Relaxed point defects in Ti8GeSi7 (P-1)

Each is one defect in a periodic cell, named by the atoms that it adds and removes. Nearby atoms may have rearranged, and its site needn't be the most stable one. Unless it was free, the lattice is the bulk crystal's, which may come from another functional.

One Ti vacancy (Ge4Si28Ti31), relaxed in r2SCAN:
63
Lattice="-5.1944 3.962 7.2834 0.0024 -0.0007 14.5668 0.8692 11.9241 7.2811" pbc="T T T"
Si 0.216 5.188 4.529
Ti -0.554 2.756 4.569
Si -2.386 2.756 6.359
Ti -1.605 5.174 6.378
Ti -0.554 2.762 8.193
Ti -3.89 3.779 8.192
Si 0.227 5.184 8.211
Si -3.032 6.377 8.191
Ti -0.871 7.753 8.215
Si 0.024 10.347 8.195
Si -2.388 2.756 10.03
Ti -1.603 5.185 10.012
Si -4.415 5.623 9.96
Ti -3.421 8.139 10.041
Si -1.301 9.531 10.011
Ti -0.443 12.09 10.039
Ti -0.535 2.759 11.806
Ti -3.9 3.781 11.822
Si 0.223 5.207 11.838
Si -3.04 6.335 11.811
Ti -0.871 7.741 11.84
Si 0.03 10.327 11.839
Ti -2.697 10.71 11.804
Si -1.943 13.183 11.822
Ti -1.626 5.261 13.632
Ti -3.463 8.119 13.646
Ge -4.536 10.718 13.649
Ti -0.413 12.105 13.627
Ti -3.776 13.177 13.638
Ge -2.25 2.766 13.74
Si -4.34 5.548 13.656
Si -1.309 9.528 13.652
Ti -3.919 3.78 15.499
Ge 0.176 5.013 15.471
Si -3.021 6.355 15.477
Ti -0.862 7.76 15.473
Si 0.022 10.334 15.477
Ti -2.709 10.65 15.496
Ge -1.945 13.104 15.475
Si -2.292 2.721 17.249
Ti -1.634 5.213 17.31
Si -4.339 5.55 17.298
Ti -3.459 8.123 17.311
Si -1.307 9.527 17.3
Si -4.544 10.671 17.303
Ti -0.414 12.107 17.322
Ti -3.784 13.126 17.309
Ti -3.886 3.77 19.119
Si -3.027 6.326 19.135
Ti -0.888 7.748 19.092
Si 0.023 10.334 19.112
Ti -2.713 10.712 19.128
Si -1.945 13.177 19.121
Ti -3.418 8.137 20.901
Si -1.301 9.531 20.942
Ti -0.437 12.087 20.923
Si -4.396 5.613 20.981
Si -4.541 10.678 20.954
Ti -3.768 13.128 20.954
Ti -2.715 10.707 22.758
Si -1.917 13.127 22.778
Si -4.547 10.674 24.562
Ti -3.767 13.133 24.571

One Ge vacancy (Ge3Si28Ti32, net moment 1 μB), relaxed in r2SCAN:
63
Lattice="-5.1944 3.962 7.2834 0.0024 -0.0007 14.5668 0.8692 11.9241 7.2811" pbc="T T T"
Ti -0.551 2.762 4.539
Si 0.215 5.208 4.521
Si -2.378 2.756 6.353
Ti -1.621 5.189 6.379
Ti -0.549 2.771 8.192
Ti -3.894 3.787 8.191
Si 0.207 5.202 8.211
Si -3.047 6.396 8.193
Ti -0.896 7.767 8.214
Si 0.01 10.333 8.194
Si -2.381 2.754 10.033
Ti -1.616 5.199 10.014
Si -4.342 5.55 10.017
Ti -3.451 8.123 10.038
Si -1.311 9.529 10.023
Ti -0.433 12.106 10.012
Ti -0.531 2.763 11.828
Ti -3.911 3.792 11.824
Si 0.22 5.223 11.848
Si -3.008 6.364 11.838
Si 0.022 10.329 11.838
Ti -2.718 10.706 11.803
Si -1.94 13.152 11.833
Ti -0.843 7.748 11.857
Ti -1.607 5.23 13.642
Ti -0.407 12.104 13.633
Ti -3.778 13.177 13.633
Ge -2.381 2.771 13.661
Si -4.335 5.562 13.662
Ti -3.478 8.133 13.661
Si -1.317 9.534 13.652
Ge -4.545 10.726 13.656
Ti -0.547 2.732 15.5
Ti -3.905 3.788 15.498
Si -2.965 6.347 15.478
Ti -0.872 7.769 15.472
Si 0.029 10.321 15.475
Ti -2.711 10.66 15.497
Ge -1.943 13.108 15.474
Si -2.391 2.723 17.295
Ti -1.615 5.177 17.306
Si -4.332 5.563 17.292
Ti -3.474 8.138 17.297
Si -1.312 9.532 17.298
Si -4.554 10.678 17.299
Ti -0.403 12.104 17.311
Ti -3.787 13.127 17.313
Ti -3.89 3.783 19.111
Si -3 6.354 19.114
Ti -0.86 7.756 19.076
Si 0.017 10.337 19.112
Ti -2.732 10.702 19.128
Si -1.943 13.134 19.101
Si -4.343 5.551 20.936
Ti -3.452 8.122 20.91
Si -1.312 9.527 20.929
Ti -0.432 12.1 20.943
Ti -3.785 13.078 20.935
Si -4.57 10.57 21.022
Ti -2.705 10.69 22.759
Si -1.955 13.126 22.777
Si -4.577 10.566 24.494
Ti -3.779 13.087 24.588

One Si vacancy (Ge4Si27Ti32, net moment 1 μB), relaxed in r2SCAN:
63
Lattice="-5.1944 3.962 7.2834 0.0024 -0.0007 14.5668 0.8692 11.9241 7.2811" pbc="T T T"
Ti -0.55 2.762 4.54
Si 0.225 5.203 4.54
Ti -1.604 5.186 6.375
Ti -0.535 2.777 8.214
Ti -3.91 3.792 8.229
Si 0.224 5.208 8.207
Si -3.01 6.35 8.197
Ti -0.879 7.771 8.21
Si 0.012 10.343 8.2
Si -2.377 2.735 10.021
Ti -1.61 5.182 10.01
Si -4.347 5.55 10.026
Ti -3.444 8.116 10.037
Si -1.313 9.537 10.016
Ti -0.443 12.117 10.035
Ti -0.527 2.748 11.827
Ti -3.901 3.777 11.824
Si 0.225 5.207 11.832
Si -3.027 6.352 11.842
Ti -0.867 7.754 11.833
Si 0.031 10.32 11.829
Ti -2.687 10.738 11.814
Si -1.906 13.258 11.912
Ti -1.614 5.227 13.635
Ti -0.394 12.078 13.63
Ti -3.781 13.198 13.632
Ge -2.368 2.77 13.658
Si -4.396 5.568 13.659
Ti -3.468 8.124 13.66
Si -1.313 9.537 13.653
Ge -4.526 10.74 13.655
Ge -1.903 13.247 15.363
Ti -0.536 2.695 15.492
Ti -3.898 3.777 15.495
Ge 0.216 5.156 15.478
Si -3.021 6.35 15.474
Ti -0.863 7.76 15.472
Si 0.031 10.327 15.474
Ti -2.694 10.708 15.5
Si -2.381 2.718 17.309
Ti -1.626 5.177 17.323
Si -4.35 5.551 17.295
Ti -3.463 8.124 17.293
Si -1.309 9.531 17.291
Si -4.546 10.679 17.296
Ti -0.432 12.112 17.282
Ti -3.764 13.123 17.289
Ti -3.904 3.778 19.089
Si -3.01 6.348 19.116
Ti -0.88 7.77 19.102
Si 0.009 10.346 19.103
Ti -2.717 10.7 19.111
Si -1.937 13.133 19.098
Si -4.304 5.503 20.939
Ti -3.442 8.115 20.917
Si -1.308 9.54 20.937
Si -4.543 10.688 20.921
Ti -0.417 12.105 20.939
Ti -3.772 13.11 20.937
Ti -2.711 10.707 22.76
Si -1.941 13.131 22.776
Si -4.541 10.694 24.597
Ti -3.755 13.127 24.595
